Relaxed point defects in AgCuCdSiTe4 (I-4)

Each is one defect in a periodic cell, named by the atoms that it adds and removes. Nearby atoms may have rearranged, and its site needn't be the most stable one. Unless it was free, the lattice is the bulk crystal's, which may come from another functional.

Sb in place of one Si atom (Ag12Cd12Cu12SbSi11Te48, charge +1), relaxed in r2SCAN+rVV10:
96
Lattice="-9.3463 -9.3463 -6.0104 9.3463 -9.3463 -6.0104 6.2309 -6.2309 12.0207" pbc="T T T"
Te 1.765 -17.185 -10.583
Cd 0.004 -15.579 -9.04
Te 1.614 -20.087 -7.503
Te -4.653 -13.801 -7.495
Te 1.599 -13.804 -7.485
Ag 3.165 -15.56 -6.083
Cu -0.019 -12.423 -6.078
Cu 6.235 -12.476 -6.01
Ag 3.105 -9.374 -6.003
Ag 9.336 -9.353 -6.011
Ag -3.131 -9.343 -5.998
Te 1.461 -17.229 -4.739
Te -1.487 -13.965 -4.73
Te 4.91 -20.336 -4.575
Te 4.881 -14.077 -4.555
Te 1.336 -10.885 -4.552
Te 7.566 -10.859 -4.561
Te -4.918 -10.842 -4.569
Te -1.331 -7.864 -4.562
Te 4.884 -7.847 -4.572
Cd 3.164 -18.756 -3.011
Sb 0.006 -15.583 -3.006
Si 6.22 -15.59 -3.004
Cd 9.317 -12.506 -3.035
Cd -3.173 -12.423 -2.996
Cd 3.168 -12.422 -3.011
Si -0.001 -9.37 -3.007
Si -6.253 -9.34 -3.02
Si 6.23 -9.345 -3.024
Cd 3.103 -6.279 -3.005
Cd -3.103 -6.238 -3.027
Te 4.706 -16.934 -1.467
Te 7.729 -14.264 -1.453
Te -1.512 -10.711 -1.463
Te -4.705 -8.033 -1.491
Te 7.747 -8.015 -1.487
Te 4.722 -23.153 -1.449
Te 4.748 -10.668 -1.446
Te 1.482 -8.026 -1.449
Te -1.512 -4.474 -1.45
Te -1.636 -17.041 -1.281
Te 1.627 -14.113 -1.271
Cu 9.319 -9.43 -0.066
Ag 6.161 -6.282 -0.085
Ag 6.213 -18.691 0.001
Cu 9.356 -15.585 0.008
Ag 6.236 -12.471 -0.016
Ag 12.455 -12.479 0.008
Cu -3.112 -9.361 -0.013
Cu 3.114 -9.343 -0.015
Ag -0.014 -6.246 0.008
Cu 3.114 -3.129 0.001
Cu 3.167 -15.598 0.064
Ag -0.034 -12.406 0.091
Te 4.449 -20.208 1.446
Te 8.008 -17.2 1.445
Te 1.779 -4.746 1.446
Te 1.766 -17.192 1.47
Te -1.774 -13.983 1.487
Te 4.489 -13.957 1.485
Te 10.679 -13.964 1.461
Te 7.983 -10.959 1.469
Te 1.788 -10.923 1.484
Te 4.456 -7.752 1.462
Te -1.792 -7.747 1.454
Si 3.116 -18.71 2.996
Si 9.349 -18.697 3.001
Cd -0.009 -15.598 3.036
Cd 6.277 -15.584 3.008
Cd 12.433 -15.565 3.036
Si -3.119 -12.468 3.021
Si 3.097 -12.473 3.019
Si 9.343 -12.461 3.009
Cd 6.17 -9.406 3.012
Cd -0.02 -9.336 3.027
Si 3.113 -6.24 3.009
Te 4.594 -17.319 4.523
Te 10.851 -11.115 4.544
Te 4.619 -4.893 4.55
Te 10.847 -17.372 4.562
Te 1.596 -13.813 4.559
Te 7.858 -13.804 4.568
Te 4.59 -11.153 4.58
Te -1.625 -11.119 4.558
Te 1.615 -7.573 4.563
Cu -0.01 -12.46 5.993
Cu 6.231 -12.479 6.003
Cu 12.455 -12.462 5.995
Ag 3.095 -9.359 6.017
Ag 9.36 -9.415 6.079
Cu 6.173 -6.214 6.078
Te 1.329 -10.869 7.467
Te 7.545 -10.886 7.495
Te 4.848 -7.857 7.498
Si 6.222 -9.355 9.036
Te 7.725 -8.022 10.581

Sb in place of one Si atom (Ag12Cd12Cu12SbSi11Te48, atomic moments summing to 0.7 μB), relaxed in r2SCAN+rVV10:
96
Lattice="-9.3463 -9.3463 -6.0104 9.3463 -9.3463 -6.0104 6.2309 -6.2309 12.0207" pbc="T T T"
Te 1.761 -17.178 -10.572
Cd -0.002 -15.575 -9.021
Te 1.622 -20.121 -7.538
Te -4.666 -13.789 -7.524
Te 1.594 -13.794 -7.474
Ag 3.168 -15.554 -6.102
Cu -0.019 -12.402 -6.084
Cu 6.236 -12.477 -6
Ag 3.101 -9.368 -5.989
Ag 9.34 -9.352 -6.001
Ag -3.129 -9.341 -5.999
Te 1.495 -17.253 -4.767
Te -1.527 -13.929 -4.765
Te 4.913 -20.333 -4.563
Te 4.878 -14.077 -4.554
Te 7.564 -10.854 -4.558
Te -4.905 -10.844 -4.569
Te -1.328 -7.863 -4.563
Te 4.89 -7.843 -4.567
Te 1.335 -10.882 -4.548
Cd 9.318 -12.521 -3.056
Cd 3.146 -18.734 -3.029
Sb 0.004 -15.573 -2.997
Si 6.209 -15.59 -2.999
Cd -3.155 -12.439 -3.008
Cd 3.159 -12.425 -2.999
Si -6.248 -9.351 -3.03
Si -0.008 -9.377 -3.004
Si 6.239 -9.334 -3.014
Cd 3.089 -6.285 -3.008
Cd -3.099 -6.24 -3.031
Te 4.701 -16.931 -1.46
Te 7.725 -14.259 -1.457
Te -1.513 -10.715 -1.457
Te 4.75 -10.661 -1.455
Te -4.7 -8.038 -1.507
Te 7.756 -8.019 -1.471
Te 4.728 -23.151 -1.445
Te 1.482 -8.037 -1.448
Te -1.517 -4.486 -1.433
Te 1.678 -14.053 -1.241
Cu 9.35 -9.45 -0.098
Ag 6.15 -6.274 -0.111
Ag 6.211 -18.689 -0.001
Cu 9.356 -15.578 0.007
Ag 6.243 -12.455 -0.02
Cu -3.113 -9.362 -0.013
Cu 3.115 -9.349 -0.01
Ag -0.014 -6.26 0.013
Cu 3.119 -3.125 0.005
Cu 3.204 -15.565 0.082
Ag -0.033 -12.404 0.112
Te 1.778 -17.172 1.441
Te 8.01 -17.197 1.444
Te 1.79 -4.762 1.436
Te 4.448 -20.204 1.451
Te -1.783 -14.001 1.47
Te 10.68 -13.96 1.464
Te 4.515 -13.93 1.512
Te 1.784 -10.908 1.512
Te 7.996 -10.945 1.459
Te -1.796 -7.751 1.464
Te 4.462 -7.751 1.454
Si 3.111 -18.686 2.985
Si 9.342 -18.698 3.005
Cd -0.006 -15.601 3.02
Cd 6.291 -15.563 3.01
Si -3.111 -12.48 3.011
Si 3.097 -12.466 3.033
Si 9.346 -12.444 3.007
Cd 6.18 -9.394 3.02
Cd -0.018 -9.326 3.042
Si 3.131 -6.24 3.011
Cd 12.41 -15.559 3.064
Te 4.604 -17.296 4.501
Te 10.86 -11.112 4.545
Te 10.831 -17.377 4.579
Te 1.589 -13.816 4.559
Te 7.873 -13.791 4.576
Te -1.628 -11.122 4.557
Te 4.593 -11.147 4.581
Te 1.621 -7.563 4.568
Te 4.64 -4.909 4.56
Te 7.678 -7.757 4.757
Cu -0.012 -12.459 5.995
Cu 6.229 -12.475 5.999
Cu 12.459 -12.462 5.997
Ag 3.096 -9.362 6.015
Ag 3.125 -3.139 6.018
Ag 9.372 -9.429 6.098
Cu 6.155 -6.271 6.102
Te 1.326 -10.867 7.469
Te 7.53 -10.888 7.509
Te 4.806 -7.863 7.548
Si 6.209 -9.359 9.052
Te 7.725 -8.019 10.583

Rh in place of one Si atom (Ag6Cd6Cu6RhSi5Te24, charge -1, atomic moments summing to 1.5 μB), loosely relaxed in r2SCAN+rVV10:
48
Lattice="3.1154 -9.3463 -6.0104 3.1154 9.3463 -6.0104 9.3463 -3.1154 6.0104" pbc="T T T"
Cd 6.346 -3.182 -9.098
Si 9.356 -0.009 -8.998
Cd 6.205 3.12 -8.929
Te 4.673 -4.879 -7.479
Te 7.868 -1.385 -7.47
Te 4.588 1.32 -7.423
Cu 6.179 -6.294 -5.971
Ag 3.134 -3.117 -6.031
Ag 9.412 -3.127 -5.989
Ag 15.562 -3.114 -5.988
Cu 6.26 -0.044 -6.041
Te 7.536 1.621 -4.653
Te 4.928 4.596 -4.666
Te 7.557 -4.625 -4.591
Te 4.839 -7.848 -4.48
Te 13.835 -4.635 -4.498
Te 4.884 -1.599 -4.546
Te 11.132 -1.59 -4.529
Cd 9.364 -6.232 -3.083
Cd 9.266 0.058 -3.11
Si 6.244 -3.108 -3.02
Si 12.459 -3.123 -2.989
Rh 6.21 3.101 -3.013
Cd 3.15 0.033 -2.937
Cd 9.332 6.201 -2.904
Te 10.986 -10.672 -1.46
Te 7.789 -7.999 -1.478
Te 10.926 -4.464 -1.463
Te 1.472 -1.749 -1.481
Te 7.739 -1.735 -1.473
Te 10.898 1.791 -1.5
Te 4.736 -4.418 -1.443
Te 4.688 1.755 -1.402
Te 7.762 4.449 -1.436
Cu 9.373 -9.349 0.005
Ag 6.242 -6.263 -0.041
Cu 3.071 -3.074 -0.033
Cu 9.32 -3.098 -0.003
Ag 6.177 -0.029 0.025
Ag 12.405 0.056 -0.017
Cu 9.374 3.161 0.03
Te 8.03 1.484 1.42
Te 10.707 -7.737 1.473
Te 7.978 -4.715 1.453
Te 4.444 -1.542 1.497
Te 10.7 -1.517 1.465
Si 9.325 -6.229 2.988
Si 9.379 0.009 3.002

Rh in place of one Si atom (Ag6Cd6Cu6RhSi5Te24, charge +1), loosely relaxed in r2SCAN+rVV10:
48
Lattice="3.1154 -9.3463 -6.0104 3.1154 9.3463 -6.0104 9.3463 -3.1154 6.0104" pbc="T T T"
Cd 6.205 -3.094 -9.033
Cd 6.216 3.119 -8.994
Te 4.656 -4.892 -7.454
Te 7.869 -1.371 -7.471
Te 4.615 1.324 -7.446
Cu 6.246 -6.274 -5.996
Ag 3.133 -3.101 -6.01
Ag 9.406 -3.145 -6.011
Ag 15.564 -3.118 -6.002
Cu 6.274 -0.028 -6
Ag 9.352 3.078 -6.036
Cu 6.18 6.25 -6.024
Te 7.578 -4.617 -4.566
Te 13.782 -4.612 -4.562
Te 11.144 -1.616 -4.566
Te 7.607 1.564 -4.554
Te 4.861 4.675 -4.58
Te 4.874 -7.84 -4.549
Te 4.908 -1.606 -4.537
Rh 6.194 3.101 -3.096
Si 6.234 -9.325 -2.996
Cd 9.356 -6.231 -3.039
Si 6.248 -3.119 -2.988
Si 12.446 -3.125 -2.979
Cd 3.156 0.009 -2.97
Cd 9.373 -0.023 -3.024
Cd 9.331 6.223 -2.979
Te 10.975 -10.692 -1.473
Te 7.776 -8.006 -1.452
Te 1.493 -1.752 -1.468
Te 4.754 1.803 -1.462
Te 10.927 1.805 -1.46
Te 7.691 4.404 -1.52
Te 4.715 -4.452 -1.433
Te 10.931 -4.46 -1.446
Te 7.734 -1.742 -1.438
Cu 9.381 -9.365 -0.011
Cu 9.335 -3.096 0.015
Ag 6.169 -0.017 0.014
Ag 12.426 0.034 0.002
Cu 9.311 3.159 -0.012
Te 8.002 1.495 1.429
Te 10.699 -7.738 1.451
Te 7.984 -4.725 1.462
Te 4.43 -1.519 1.471
Te 10.712 -1.513 1.482
Si 9.346 -6.237 2.991
Si 9.363 0.01 3

Rh in place of one Si atom (Ag6Cd6Cu6RhSi5Te24, charge -3, atomic moments summing to 1.6 μB), loosely relaxed in r2SCAN+rVV10:
48
Lattice="3.1154 -9.3463 -6.0104 3.1154 9.3463 -6.0104 9.3463 -3.1154 6.0104" pbc="T T T"
Ag 6.209 0.022 -11.973
Cd 6.406 -3.205 -9.15
Si 9.369 -0.034 -9.012
Cd 6.22 3.098 -8.909
Te 4.683 -4.852 -7.484
Te 7.865 -1.386 -7.491
Te 4.593 1.322 -7.391
Cu 6.231 -6.307 -6.039
Ag 3.132 -3.119 -6.025
Cu 6.255 -0.062 -6.049
Ag 9.309 3.048 -6.004
Cu 6.104 6.234 -6.008
Ag 9.39 -3.078 -5.941
Te 4.873 4.511 -4.654
Te 7.557 -4.64 -4.592
Te 7.494 1.578 -4.627
Te 4.879 -7.827 -4.49
Te 13.862 -4.652 -4.467
Te 4.873 -1.605 -4.539
Te 11.162 -1.567 -4.505
Cd 9.219 0.038 -3.177
Cd 9.379 -6.242 -3.096
Si 6.221 -3.136 -3.014
Si 12.491 -3.114 -2.997
Si 12.404 3.111 -3.003
Cd 3.138 0.038 -2.896
Rh 6.349 3.2 -2.949
Cd 9.333 6.218 -2.887
Te 10.994 -10.649 -1.462
Te 7.78 -7.992 -1.488
Te 10.935 -4.461 -1.477
Te 7.737 -1.763 -1.484
Te 1.438 -1.748 -1.486
Te 4.723 1.78 -1.5
Te 10.837 1.771 -1.544
Te 4.707 -4.424 -1.408
Te 7.839 4.564 -1.322
Ag 12.365 0.067 -0.083
Cu 9.381 -9.316 0.007
Cu 9.314 -3.114 -0.006
Ag 6.152 -0.002 -0.038
Cu 9.395 3.157 0.054
Te 7.966 -4.729 1.443
Te 8.031 1.469 1.402
Te 10.714 -7.729 1.502
Te 4.442 -1.558 1.46
Te 10.694 -1.523 1.45
Si 9.402 0.02 2.998

Rh in place of one Si atom (Ag6Cd6Cu6RhSi5Te24, charge -2, atomic moments summing to 2.3 μB), loosely relaxed in r2SCAN+rVV10:
48
Lattice="3.1154 -9.3463 -6.0104 3.1154 9.3463 -6.0104 9.3463 -3.1154 6.0104" pbc="T T T"
Ag 6.218 0.008 -11.997
Cd 6.325 -3.155 -9.108
Si 9.358 -0.021 -9.005
Cd 6.206 3.112 -8.913
Te 4.654 -4.866 -7.479
Te 7.873 -1.391 -7.481
Te 4.597 1.312 -7.4
Cu 6.17 -6.291 -5.994
Ag 3.128 -3.107 -6.019
Ag 9.412 -3.128 -5.983
Cu 6.274 -0.057 -6.033
Ag 9.354 3.076 -6.033
Te 7.542 -4.625 -4.593
Te 7.596 1.554 -4.631
Te 4.868 4.644 -4.645
Te 4.842 -7.841 -4.476
Te 13.831 -4.628 -4.502
Te 4.884 -1.599 -4.537
Te 11.16 -1.594 -4.534
Cd 9.366 -6.233 -3.102
Cd 9.295 0.018 -3.114
Si 6.232 -3.121 -3.006
Si 12.476 -3.117 -2.993
Rh 6.214 3.094 -3.029
Si 12.429 3.123 -3.017
Cd 3.155 0.058 -2.934
Cd 9.306 6.184 -2.887
Te 10.981 -10.672 -1.47
Te 7.788 -7.995 -1.495
Te 10.93 -4.463 -1.476
Te 7.741 -1.754 -1.466
Te 1.472 -1.73 -1.506
Te 10.898 1.785 -1.511
Te 4.72 -4.423 -1.418
Te 4.685 1.751 -1.393
Te 7.756 4.447 -1.417
Cu 9.382 -9.327 -0.001
Cu 3.049 -3.059 -0.029
Cu 9.328 -3.11 -0.003
Ag 6.185 -0.02 0.012
Ag 12.414 0.062 -0.026
Cu 9.378 3.164 0.017
Te 8.04 1.485 1.412
Te 10.711 -7.731 1.487
Te 7.976 -4.713 1.452
Te 4.452 -1.541 1.487
Te 10.699 -1.511 1.452
Si 9.379 0.011 2.997

Rh in place of one Si atom (Ag6Cd6Cu6RhSi5Te24, atomic moments summing to 0.8 μB), loosely relaxed in r2SCAN+rVV10:
48
Lattice="3.1154 -9.3463 -6.0104 3.1154 9.3463 -6.0104 9.3463 -3.1154 6.0104" pbc="T T T"
Cd 6.284 -3.107 -9.06
Cd 6.217 3.112 -8.96
Te 4.658 -4.865 -7.494
Te 7.88 -1.355 -7.464
Te 4.608 1.331 -7.419
Cu 6.216 -6.285 -6.047
Ag 9.407 -3.13 -5.999
Ag 15.567 -3.098 -5.999
Cu 6.258 -0.043 -6.002
Ag 9.323 3.056 -5.996
Cu 6.185 6.24 -6.002
Te 7.568 -4.641 -4.601
Te 4.888 -1.636 -4.55
Te 4.902 4.611 -4.569
Te 4.875 -7.826 -4.532
Te 13.816 -4.61 -4.531
Te 11.143 -1.605 -4.541
Te 7.54 1.565 -4.549
Cd 9.36 -6.229 -3.063
Cd 9.325 -0.01 -3.053
Si 6.245 -9.322 -2.997
Si 6.24 -3.143 -3.011
Si 12.464 -3.118 -2.974
Cd 3.094 -0.05 -2.977
Rh 6.243 3.118 -2.988
Si 12.441 3.095 -3.006
Te 11.002 -10.638 -1.459
Te 7.774 -7.984 -1.455
Te 10.93 -4.463 -1.459
Te 7.723 -1.763 -1.458
Te 4.677 1.738 -1.522
Te 10.908 1.776 -1.469
Te 7.795 4.511 -1.499
Te 4.723 -4.453 -1.424
Te 1.465 -1.784 -1.44
Cu 9.365 -9.345 0.002
Ag 12.462 -6.239 -0.017
Cu 9.315 -3.113 -0.001
Ag 6.166 -0.003 -0.028
Ag 12.428 0.051 0.023
Cu 9.357 3.179 -0.013
Te 8.008 1.508 1.395
Te 10.699 -7.744 1.475
Te 7.98 -4.733 1.467
Te 4.444 -1.51 1.469
Te 10.69 -1.524 1.46
Si 9.372 0.03 2.974
Cd 6.273 -3.065 3.052

Mn in place of one Si atom (Ag6Cd6Cu6MnSi5Te24, charge +3, atomic moments summing to 3.7 μB), loosely relaxed in r2SCAN+rVV10:
48
Lattice="3.1154 -9.3463 -6.0104 3.1154 9.3463 -6.0104 9.3463 -3.1154 6.0104" pbc="T T T"
Cd 6.208 -3.113 -9.04
Cd 6.217 3.103 -9.004
Te 7.877 -1.397 -7.485
Te 4.641 -4.879 -7.449
Te 4.641 1.327 -7.421
Cu 6.21 -6.279 -5.987
Ag 3.118 -3.095 -6.003
Ag 9.409 -3.126 -5.974
Ag 15.549 -3.107 -6.01
Cu 6.286 -0.065 -6.017
Ag 9.336 3.059 -6.032
Te 7.572 -4.624 -4.577
Te 7.613 1.526 -4.552
Te 4.831 4.688 -4.598
Te 4.865 -7.861 -4.531
Te 13.805 -4.6 -4.532
Te 4.919 -1.621 -4.542
Te 11.153 -1.597 -4.532
Cd 9.363 -6.227 -3.054
Si 6.248 -9.35 -2.997
Si 6.256 -3.132 -2.98
Si 12.466 -3.11 -2.964
Cd 3.128 -0.009 -3.01
Cd 9.367 -0.017 -3.02
Mn 6.205 3.122 -3.044
Si 12.448 3.118 -3.012
Te 10.954 -10.677 -1.477
Te 7.783 -7.996 -1.472
Te 10.937 -4.457 -1.456
Te 1.485 -1.733 -1.483
Te 4.675 1.738 -1.452
Te 10.919 1.811 -1.469
Te 7.78 4.5 -1.478
Te 4.711 -4.468 -1.447
Te 7.749 -1.752 -1.434
Cu 9.366 -9.344 0.007
Cu 3.061 -3.093 -0.041
Cu 9.341 -3.11 0.022
Ag 6.181 -0.016 0.007
Ag 12.412 0.026 -0.029
Cu 9.338 3.172 0.016
Te 7.981 -4.739 1.442
Te 4.436 -1.531 1.45
Te 8.005 1.498 1.423
Te 10.701 -7.729 1.465
Te 10.7 -1.494 1.468
Cd 6.242 -3.104 2.993
Si 9.356 0.019 3.006

Mn in place of one Si atom (Ag6Cd6Cu6MnSi5Te24, charge +1, atomic moments summing to 2.2 μB), relaxed in r2SCAN+rVV10:
48
Lattice="3.1154 -9.3463 -6.0104 3.1154 9.3463 -6.0104 9.3463 -3.1154 6.0104" pbc="T T T"
Cd 6.212 -3.102 -9.027
Cd 6.213 3.111 -8.988
Te 4.642 -4.884 -7.454
Te 7.875 -1.386 -7.479
Te 4.624 1.318 -7.43
Cu 6.213 -6.281 -5.994
Ag 3.119 -3.105 -6.008
Ag 9.399 -3.132 -5.979
Ag 15.558 -3.114 -6.002
Cu 6.274 -0.05 -6.017
Ag 9.338 3.072 -6.031
Te 7.567 -4.628 -4.572
Te 7.622 1.519 -4.561
Te 4.834 4.7 -4.593
Te 4.862 -7.852 -4.531
Te 13.803 -4.609 -4.536
Te 4.908 -1.621 -4.547
Te 11.152 -1.601 -4.544
Mn 6.213 3.115 -3.063
Si 6.239 -9.34 -2.996
Cd 9.358 -6.234 -3.042
Si 6.25 -3.128 -2.987
Si 12.457 -3.119 -2.979
Cd 3.135 -0.006 -2.995
Cd 9.372 -0.024 -3.017
Te 10.974 -10.675 -1.467
Te 7.77 -7.996 -1.465
Te 10.939 -4.459 -1.453
Te 1.481 -1.737 -1.486
Te 4.693 1.749 -1.453
Te 10.93 1.806 -1.47
Te 7.771 4.492 -1.48
Te 4.712 -4.456 -1.436
Te 7.734 -1.752 -1.435
Cu 9.366 -9.349 -0.012
Cu 3.062 -3.082 -0.035
Cu 9.338 -3.108 0.009
Ag 6.176 -0.014 0.019
Ag 12.426 0.028 -0.016
Cu 9.343 3.164 0.002
Te 7.983 -4.732 1.446
Te 8.009 1.501 1.421
Te 10.696 -7.74 1.457
Te 4.435 -1.528 1.466
Te 10.701 -1.502 1.462
Si 9.339 -6.231 2.988
Cd 6.25 -3.1 3.02
Si 9.362 0.014 2.999

Mn in place of one Si atom (Ag6Cd6Cu6MnSi5Te24, charge -1, atomic moments summing to 3.7 μB), relaxed in r2SCAN+rVV10:
48
Lattice="3.1154 -9.3463 -6.0104 3.1154 9.3463 -6.0104 9.3463 -3.1154 6.0104" pbc="T T T"
Cd 6.311 -3.172 -9.072
Si 9.351 -0.023 -8.998
Cd 6.199 3.12 -8.93
Te 4.658 -4.884 -7.464
Te 7.868 -1.402 -7.471
Te 4.594 1.324 -7.408
Cu 6.257 -0.058 -6.053
Cu 6.174 -6.289 -5.956
Ag 9.401 -3.124 -5.968
Ag 15.568 -3.107 -5.999
Te 7.607 1.544 -4.658
Te 4.862 4.649 -4.665
Te 7.555 -4.63 -4.579
Te 4.886 -1.615 -4.555
Te 4.832 -7.851 -4.466
Te 13.848 -4.617 -4.489
Te 11.152 -1.601 -4.521
Cd 9.364 -6.241 -3.075
Cd 9.303 0.023 -3.087
Si 6.236 -3.116 -3.014
Si 12.473 -3.121 -2.981
Cd 3.142 0.032 -2.976
Mn 6.242 3.1 -3.003
Cd 9.352 6.225 -2.94
Te 10.977 -10.662 -1.459
Te 7.78 -8.001 -1.487
Te 10.932 -4.466 -1.468
Te 1.475 -1.728 -1.507
Te 7.734 -1.745 -1.469
Te 10.898 1.798 -1.505
Te 4.724 -4.42 -1.44
Te 4.644 1.727 -1.397
Te 7.827 4.51 -1.407
Cu 9.356 -9.342 0.003
Ag 6.234 -6.257 -0.042
Ag 12.467 -6.236 -0.013
Cu 3.056 -3.066 -0.046
Cu 9.327 -3.104 -0.014
Ag 6.185 -0.02 0.028
Ag 12.405 0.048 -0.029
Cu 9.396 3.161 0.043
Te 7.983 -4.717 1.433
Te 10.687 -1.508 1.448
Te 8.035 1.491 1.418
Te 10.696 -7.738 1.474
Te 4.44 -1.539 1.483
Si 9.321 -6.22 2.985
Si 9.374 0.01 3.002

Mn in place of one Si atom (Ag6Cd6Cu6MnSi5Te24, charge -3, atomic moments summing to 3.9 μB), loosely relaxed in r2SCAN+rVV10:
48
Lattice="3.1154 -9.3463 -6.0104 3.1154 9.3463 -6.0104 9.3463 -3.1154 6.0104" pbc="T T T"
Ag 6.231 0.026 -11.967
Cd 6.311 -3.174 -9.07
Cd 6.191 3.118 -8.922
Te 4.635 -4.889 -7.486
Te 7.875 -1.402 -7.493
Te 4.594 1.322 -7.398
Cu 6.276 -0.055 -6.079
Cu 6.159 -6.278 -5.964
Ag 9.408 -3.1 -5.971
Te 4.848 4.674 -4.652
Te 7.569 -4.639 -4.594
Te 4.874 -1.585 -4.576
Te 7.62 1.529 -4.647
Te 13.844 -4.623 -4.476
Te 11.168 -1.591 -4.508
Te 4.811 -7.799 -4.435
Cd 9.343 -6.268 -3.106
Cd 9.298 0.02 -3.085
Si 6.263 -9.373 -3.022
Si 6.208 -3.135 -3.036
Si 12.475 -3.125 -2.978
Cd 3.122 0.02 -2.994
Mn 6.207 3.079 -2.993
Cd 9.335 6.201 -2.905
Te 7.795 -7.997 -1.468
Te 10.917 -4.483 -1.492
Te 7.73 -1.771 -1.495
Te 1.463 -1.714 -1.494
Te 10.899 1.8 -1.518
Te 10.976 -10.674 -1.45
Te 4.712 -4.431 -1.426
Te 4.611 1.681 -1.376
Te 7.802 4.498 -1.382
Ag 12.418 0.074 -0.051
Cu 9.386 -9.322 0.026
Ag 6.251 -6.24 -0.012
Ag 12.468 -6.232 -0.019
Cu 9.333 -3.105 -0.024
Cu 3.066 -3.044 -0.043
Ag 6.206 -0.032 0.024
Cu 9.402 3.166 0.03
Te 10.713 -1.514 1.423
Te 8.034 1.504 1.406
Te 10.742 -7.747 1.505
Te 7.96 -4.66 1.455
Te 4.5 -1.586 1.497
Si 9.318 -6.202 2.965
Si 9.361 -0.012 2.98

Mn in place of one Si atom (Ag6Cd6Cu6MnSi5Te24, charge -2, atomic moments summing to 4.5 μB), relaxed in r2SCAN+rVV10:
48
Lattice="3.1154 -9.3463 -6.0104 3.1154 9.3463 -6.0104 9.3463 -3.1154 6.0104" pbc="T T T"
Ag 6.218 0.007 -11.998
Cd 6.315 -3.172 -9.078
Si 9.354 -0.035 -9.008
Cd 6.194 3.116 -8.918
Te 4.644 -4.882 -7.466
Te 7.874 -1.401 -7.481
Te 4.599 1.317 -7.394
Cu 6.269 -0.064 -6.057
Cu 6.167 -6.288 -5.963
Ag 9.397 -3.118 -5.957
Te 4.841 4.675 -4.663
Te 7.544 -4.63 -4.578
Te 4.888 -1.611 -4.555
Te 7.625 1.526 -4.649
Te 4.831 -7.849 -4.461
Te 13.85 -4.626 -4.479
Te 11.164 -1.599 -4.516
Cd 9.363 -6.244 -3.086
Cd 9.308 0.021 -3.096
Si 6.227 -3.12 -3.01
Si 12.486 -3.118 -2.987
Cd 3.146 0.05 -2.977
Mn 6.23 3.103 -3.006
Cd 9.331 6.201 -2.913
Te 10.976 -10.667 -1.465
Te 7.777 -8.004 -1.499
Te 10.935 -4.465 -1.481
Te 7.738 -1.759 -1.472
Te 1.466 -1.712 -1.528
Te 10.909 1.796 -1.515
Te 4.712 -4.417 -1.43
Te 4.642 1.708 -1.372
Te 7.813 4.505 -1.376
Cu 3.043 -3.044 -0.057
Cu 9.359 -9.336 0.001
Ag 6.237 -6.253 -0.037
Ag 12.466 -6.227 -0.015
Cu 9.334 -3.109 -0.018
Ag 6.201 -0.025 0.033
Ag 12.413 0.056 -0.039
Cu 9.403 3.162 0.037
Te 7.981 -4.71 1.433
Te 10.688 -1.502 1.438
Te 8.046 1.493 1.417
Te 10.698 -7.733 1.474
Te 4.449 -1.551 1.482
Si 9.314 -6.217 2.982
Si 9.374 0.008 2.999

Mn in place of one Si atom (Ag6Cd6Cu6MnSi5Te24, atomic moments summing to 3 μB), relaxed in r2SCAN+rVV10:
48
Lattice="3.1154 -9.3463 -6.0104 3.1154 9.3463 -6.0104 9.3463 -3.1154 6.0104" pbc="T T T"
Cd 6.258 -3.114 -9.052
Cd 6.209 3.115 -8.965
Te 4.65 -4.875 -7.476
Te 7.875 -1.382 -7.472
Te 4.621 1.331 -7.411
Cu 6.199 -6.283 -6.008
Ag 9.395 -3.127 -5.978
Ag 15.561 -3.104 -6.011
Cu 6.268 -0.051 -6.018
Ag 9.335 3.077 -6.022
Te 7.566 -4.644 -4.582
Te 4.892 -1.638 -4.558
Te 7.61 1.521 -4.582
Te 4.835 4.665 -4.608
Te 4.854 -7.841 -4.518
Te 13.827 -4.602 -4.513
Te 11.154 -1.611 -4.529
Si 6.234 -9.337 -2.994
Cd 9.362 -6.236 -3.048
Si 6.238 -3.134 -3.008
Si 12.475 -3.115 -2.969
Cd 3.109 -0.024 -2.997
Cd 9.347 -0.019 -3.049
Mn 6.248 3.122 -3.006
Si 12.44 3.106 -3.016
Te 10.989 -10.641 -1.463
Te 7.768 -7.996 -1.464
Te 10.941 -4.465 -1.459
Te 1.47 -1.756 -1.476
Te 7.729 -1.763 -1.455
Te 4.647 1.711 -1.468
Te 10.91 1.788 -1.479
Te 7.828 4.541 -1.455
Te 4.715 -4.446 -1.431
Cu 9.353 -9.349 0
Ag 12.461 -6.242 -0.008
Cu 3.065 -3.081 -0.015
Cu 9.325 -3.114 -0.007
Ag 6.183 -0.013 0.001
Ag 12.42 0.034 -0.008
Cu 9.376 3.174 0.009
Te 10.685 -1.516 1.45
Te 8.014 1.512 1.406
Te 10.69 -7.745 1.469
Te 7.981 -4.728 1.452
Te 4.439 -1.514 1.47
Cd 6.268 -3.072 3.045
Si 9.371 0.025 2.981
